Relaxed structures: Pm-3m TbMg(110) on P63/mmc Ti3SiC2(0001)

4 cells of TbMg(110) on 10 of Ti3SiC2(0001), with [1-10] along [1-100]; the film is strained by +1.2% and −0.9% in the plane and −0.3% along its normal. The learned potential PET-MAD placed the film on the substrate, for up to three pairs of terminations. DFT then relaxed up to 6 Å on each side of the interface, with the rest of the substrate held and the rest of the film rigid, and the same atoms of each slab alone.

The interface (40 C, 20 Mg, 20 Si, 20 Tb and 60 Ti atoms), relaxed in r2SCAN+rVV10:
160
Lattice="0 5.3107 0 -15.3307 0 0 0 0 43.2" pbc="T T F"
Ti -13.8 0.885 7.378
Ti -10.734 0.885 7.378
Ti -7.668 0.885 7.378
Ti -4.601 0.885 7.378
Ti -1.535 0.885 7.378
Ti -12.267 3.54 7.378
Ti -9.201 3.54 7.378
Ti -6.135 3.54 7.378
Ti -3.068 3.54 7.378
Ti -0.002 3.54 7.378
C -12.266 1.769 8.423
C -9.199 1.769 8.423
C -6.133 1.769 8.423
C -3.067 1.769 8.423
C -0.001 1.769 8.423
C -13.799 4.424 8.423
C -10.732 4.424 8.423
C -7.666 4.424 8.423
C -4.6 4.424 8.423
C -1.534 4.424 8.423
Ti -12.267 0 9.736
Ti -9.2 0 9.736
Ti -6.134 0 9.736
Ti -3.068 0 9.736
Ti -0.002 0 9.736
Ti -13.8 2.656 9.736
Ti -10.734 2.656 9.736
Ti -7.667 2.656 9.736
Ti -4.601 2.656 9.736
Ti -1.535 2.656 9.736
C -13.797 0.884 11.013
C -10.731 0.884 11.013
C -7.665 0.884 11.013
C -4.599 0.884 11.013
C -1.533 0.884 11.013
C -12.264 3.539 11.013
C -9.198 3.539 11.013
C -6.132 3.539 11.013
C -3.066 3.539 11.013
C 0 3.539 11.013
Ti -12.265 1.77 12.111
Ti -9.198 1.77 12.111
Ti -6.132 1.77 12.111
Ti -3.066 1.77 12.111
Ti 0 1.77 12.111
Ti -13.798 4.426 12.111
Ti -10.732 4.426 12.111
Ti -7.665 4.426 12.111
Ti -4.599 4.426 12.111
Ti -1.533 4.426 12.111
Si -12.265 0 14.135
Si -9.198 0 14.135
Si -6.132 0 14.135
Si -3.066 0 14.135
Si 0 0 14.135
Si -13.798 2.655 14.135
Si -10.732 2.655 14.135
Si -7.665 2.655 14.135
Si -4.599 2.655 14.135
Si -1.533 2.655 14.135
Ti -12.265 1.77 16.159
Ti -9.198 1.77 16.159
Ti -6.132 1.77 16.159
Ti -3.066 1.77 16.159
Ti 0 1.77 16.159
Ti -13.798 4.426 16.159
Ti -10.732 4.426 16.159
Ti -7.665 4.426 16.159
Ti -4.599 4.426 16.159
Ti -1.533 4.426 16.159
C -13.798 0.885 17.268
C -10.732 0.885 17.268
C -7.665 0.885 17.268
C -4.599 0.885 17.268
C -1.533 0.885 17.268
C -12.265 3.541 17.268
C -9.198 3.541 17.268
C -6.132 3.541 17.268
C -3.066 3.541 17.268
C 0 3.541 17.268
Ti -6.121 0.004 18.523
Ti -3.078 0.005 18.528
Ti -4.599 2.642 18.537
Ti -10.742 2.656 18.547
Ti -7.662 2.65 18.524
Ti -1.528 2.66 18.525
Ti -15.32 5.308 18.547
Ti -9.202 5.304 18.539
Ti -13.797 2.667 18.576
Ti -12.27 5.307 18.565
C -6.103 1.748 19.79
C -9.185 1.761 19.835
C -3.089 1.757 19.797
C -0.005 1.803 19.833
C -10.728 4.399 19.823
C -7.669 4.415 19.811
C -1.542 4.413 19.793
C -4.599 4.454 19.829
C -12.268 1.792 19.864
C -13.806 4.419 19.908
Ti -1.559 0.887 20.838
Ti -6.127 3.547 20.832
Ti -3.064 3.532 20.848
Ti -13.824 0.908 20.942
Ti -10.718 0.867 20.912
Ti -7.596 0.872 20.883
Ti -9.214 3.513 20.918
Ti -4.605 0.872 21.034
Ti -12.252 3.549 21.041
Ti -0.055 3.556 21.019
Si -6.38 2.183 22.923
Si -2.158 2.309 22.908
Si -2.443 4.904 22.91
Si -6.323 4.981 22.917
Si -0.163 0.533 23.046
Si -10.476 2.354 23.005
Si -13.918 2.631 23.002
Si -10.262 4.668 23.015
Si -12.343 0.55 23.094
Si -8.403 0.931 23.376
Tb -4.347 3.541 24.514
Tb -8.292 3.554 24.773
Tb -0.549 3.59 24.973
Tb -12.114 3.58 25.065
Mg -13.992 0.936 25.319
Mg -2.543 0.92 25.307
Mg -10.246 0.908 25.394
Mg -6.202 0.899 25.358
Mg -6.287 3.563 27.578
Mg -2.517 3.566 27.642
Mg -10.136 3.562 27.703
Mg -14.004 3.558 27.767
Tb -8.243 0.909 27.944
Tb -4.368 0.914 27.936
Tb -12.093 0.907 27.987
Tb -0.561 0.906 27.961
Mg -13.984 0.906 30.517
Mg -10.152 0.906 30.517
Mg -6.319 0.906 30.517
Mg -2.486 0.906 30.517
Tb -12.068 3.561 30.517
Tb -8.235 3.561 30.517
Tb -4.403 3.561 30.517
Tb -0.57 3.561 30.517
Mg -13.985 3.56 33.144
Mg -10.152 3.56 33.144
Mg -6.319 3.56 33.144
Mg -2.487 3.56 33.144
Tb -12.072 0.903 33.221
Tb -8.24 0.903 33.221
Tb -4.407 0.903 33.221
Tb -0.574 0.903 33.221
Tb -12.069 3.55 35.735
Tb -8.236 3.55 35.735
Tb -4.404 3.55 35.735
Tb -0.571 3.55 35.735
Mg -13.986 0.896 35.874
Mg -10.153 0.896 35.874
Mg -6.32 0.896 35.874
Mg -2.488 0.896 35.874

The strained slab of Pm-3m TbMg(110) alone (20 Mg and 20 Tb atoms), relaxed in r2SCAN+rVV10:
40
Lattice="0 5.3107 0 -15.3307 0 0 0 0 24" pbc="T T F"
Mg -14.004 0.878 6.583
Mg -10.171 0.878 6.583
Mg -6.338 0.878 6.583
Mg -2.505 0.878 6.583
Tb -12.087 3.533 6.842
Tb -8.254 3.533 6.842
Tb -4.421 3.533 6.842
Tb -0.589 3.533 6.842
Tb -12.088 0.881 9.263
Tb -8.255 0.881 9.263
Tb -4.423 0.881 9.263
Tb -0.59 0.881 9.263
Mg -14.004 3.536 9.405
Mg -10.171 3.536 9.405
Mg -6.338 3.536 9.405
Mg -2.506 3.536 9.405
Mg -14.003 0.884 12.002
Mg -10.17 0.884 12.002
Mg -6.338 0.884 12.002
Mg -2.505 0.884 12.002
Tb -12.087 3.539 12.002
Tb -8.254 3.539 12.002
Tb -4.421 3.539 12.002
Tb -0.589 3.539 12.002
Mg -14.003 3.537 14.629
Mg -10.171 3.537 14.629
Mg -6.338 3.537 14.629
Mg -2.505 3.537 14.629
Tb -12.091 0.881 14.706
Tb -8.258 0.881 14.706
Tb -4.426 0.881 14.706
Tb -0.593 0.881 14.706
Tb -12.088 3.528 17.22
Tb -8.255 3.528 17.22
Tb -4.422 3.528 17.22
Tb -0.59 3.528 17.22
Mg -14.005 0.874 17.359
Mg -10.172 0.874 17.359
Mg -6.339 0.874 17.359
Mg -2.506 0.874 17.359

The interface (40 C, 20 Mg, 20 Si, 20 Tb and 60 Ti atoms), relaxed in r2SCAN+rVV10:
160
Lattice="0 5.3107 0 -15.3307 0 0 0 0 43.2" pbc="T T F"
Si -15.326 0.008 7.026
Si -12.26 0.008 7.026
Si -9.194 0.008 7.026
Si -6.128 0.008 7.026
Si -3.062 0.008 7.026
Si -13.793 2.663 7.026
Si -10.727 2.663 7.026
Si -7.661 2.663 7.026
Si -4.595 2.663 7.026
Si -1.529 2.663 7.026
Ti -12.264 1.771 9.167
Ti -9.198 1.771 9.167
Ti -6.132 1.771 9.167
Ti -3.066 1.771 9.167
Ti 0 1.771 9.167
Ti -13.797 4.427 9.167
Ti -10.731 4.427 9.167
Ti -7.665 4.427 9.167
Ti -4.599 4.427 9.167
Ti -1.533 4.427 9.167
C -13.797 0.885 10.284
C -10.731 0.885 10.284
C -7.665 0.885 10.284
C -4.599 0.885 10.284
C -1.533 0.885 10.284
C -12.264 3.54 10.284
C -9.198 3.54 10.284
C -6.132 3.54 10.284
C -3.066 3.54 10.284
C 0 3.54 10.284
Ti -12.264 0.001 11.559
Ti -9.198 0.001 11.559
Ti -6.132 0.001 11.559
Ti -3.066 0.001 11.559
Ti 0 0.001 11.559
Ti -13.798 2.656 11.559
Ti -10.731 2.656 11.559
Ti -7.665 2.656 11.559
Ti -4.599 2.656 11.559
Ti -1.533 2.656 11.559
C -12.265 1.77 12.847
C -9.198 1.77 12.847
C -6.132 1.77 12.847
C -3.066 1.77 12.847
C 0 1.77 12.847
C -13.798 4.426 12.847
C -10.732 4.426 12.847
C -7.665 4.426 12.847
C -4.599 4.426 12.847
C -1.533 4.426 12.847
Ti -13.798 0.885 13.956
Ti -10.732 0.885 13.956
Ti -7.665 0.885 13.956
Ti -4.599 0.885 13.956
Ti -1.533 0.885 13.956
Ti -12.265 3.541 13.956
Ti -9.198 3.541 13.956
Ti -6.132 3.541 13.956
Ti -3.066 3.541 13.956
Ti 0 3.541 13.956
Si -12.265 0 15.979
Si -9.198 0 15.979
Si -6.132 0 15.979
Si -3.066 0 15.979
Si 0 0 15.979
Si -13.798 2.655 15.979
Si -10.732 2.655 15.979
Si -7.665 2.655 15.979
Si -4.599 2.655 15.979
Si -1.533 2.655 15.979
Ti -13.798 0.885 18.003
Ti -10.732 0.885 18.003
Ti -7.665 0.885 18.003
Ti -4.599 0.885 18.003
Ti -1.533 0.885 18.003
Ti -12.265 3.541 18.003
Ti -9.198 3.541 18.003
Ti -6.132 3.541 18.003
Ti -3.066 3.541 18.003
Ti 0 3.541 18.003
C -12.266 1.773 19.104
C -9.199 1.763 19.104
C -6.132 1.764 19.104
C -3.065 1.773 19.104
C 0 1.777 19.104
C -13.798 4.433 19.102
C -10.732 4.426 19.103
C -7.665 4.421 19.103
C -4.599 4.426 19.103
C -1.533 4.433 19.102
Ti -12.266 0.005 20.376
Ti -3.065 0.005 20.376
Ti 0 0.02 20.379
Ti -7.665 2.642 20.371
Ti -13.798 2.671 20.367
Ti -10.729 2.653 20.368
Ti -4.602 2.653 20.368
Ti -1.533 2.671 20.367
Ti -9.199 5.296 20.376
Ti -6.133 5.296 20.375
C -13.803 0.911 21.695
C -10.738 0.875 21.694
C -7.665 0.854 21.699
C -4.593 0.875 21.693
C -1.528 0.911 21.695
C -9.2 3.515 21.668
C -6.131 3.515 21.668
C -12.27 3.553 21.666
C -3.06 3.553 21.666
C 0 3.575 21.664
Ti -9.203 1.741 22.741
Ti -6.127 1.741 22.741
Ti -12.268 1.806 22.737
Ti -3.063 1.806 22.737
Ti 0 1.848 22.748
Ti -10.737 4.394 22.729
Ti -7.665 4.357 22.732
Ti -4.594 4.394 22.729
Ti -13.803 4.453 22.736
Ti -1.528 4.453 22.736
Mg 0 0.448 25.416
Mg -11.503 0.491 25.401
Mg -7.664 0.533 25.395
Mg -3.826 0.491 25.401
Tb -13.407 3.149 25.586
Tb -1.922 3.149 25.587
Tb -9.575 3.18 25.576
Tb -5.754 3.18 25.576
Tb -13.417 0.5 28.198
Tb -9.583 0.494 28.19
Tb -5.748 0.495 28.19
Tb -1.914 0.5 28.198
Mg -11.496 3.155 28.22
Mg -7.665 3.155 28.218
Mg -3.834 3.155 28.22
Mg 0 3.156 28.217
Mg -11.498 0.487 30.857
Mg -7.665 0.487 30.857
Mg -3.832 0.487 30.857
Mg 0 0.487 30.857
Tb -13.414 3.142 30.857
Tb -9.581 3.142 30.857
Tb -5.749 3.142 30.857
Tb -1.916 3.142 30.857
Mg -11.498 3.14 33.484
Mg -7.665 3.14 33.484
Mg -3.833 3.14 33.484
Mg 0 3.14 33.484
Tb -13.418 0.484 33.561
Tb -9.586 0.484 33.561
Tb -5.753 0.484 33.561
Tb -1.92 0.484 33.561
Tb -13.415 3.131 36.075
Tb -9.582 3.131 36.075
Tb -5.75 3.131 36.075
Tb -1.917 3.131 36.075
Mg -11.499 0.477 36.214
Mg -7.666 0.477 36.214
Mg -3.834 0.477 36.214
Mg -0.001 0.477 36.214
